Relaxed crystal structures

Cs2TlBi (Fm-3m), relaxed in r2SCAN+rVV10:
{"group": "Fm-3m", "cell": {"a": 8.959}, "sites": [["Cs", "8c", 0.25, 0.25, 0.25], ["Tl", "4a", 0, 0, 0], ["Bi", "4b", 0.5, 0.5, 0.5]]}

CsAu2Tl (R-3m), relaxed in r2SCAN+rVV10:
{"group": "R-3m", "cell": {"a": 4.914, "c": 18.518}, "sites": [["Tl", "3a", 0, 0, 0], ["Cs", "3b", 0, 0, 0.5], ["Au", "6c", 0, 0, 0.3078]]}

TlLuTe2 (R-3m), relaxed in r2SCAN+rVV10:
{"group": "R-3m", "cell": {"a": 4.185, "c": 30.134}, "sites": [["Tl", "3a", 0, 0, 0], ["Lu", "3b", 0, 0, 0.5], ["Te", "6c", 0, 0, 0.1081]]}
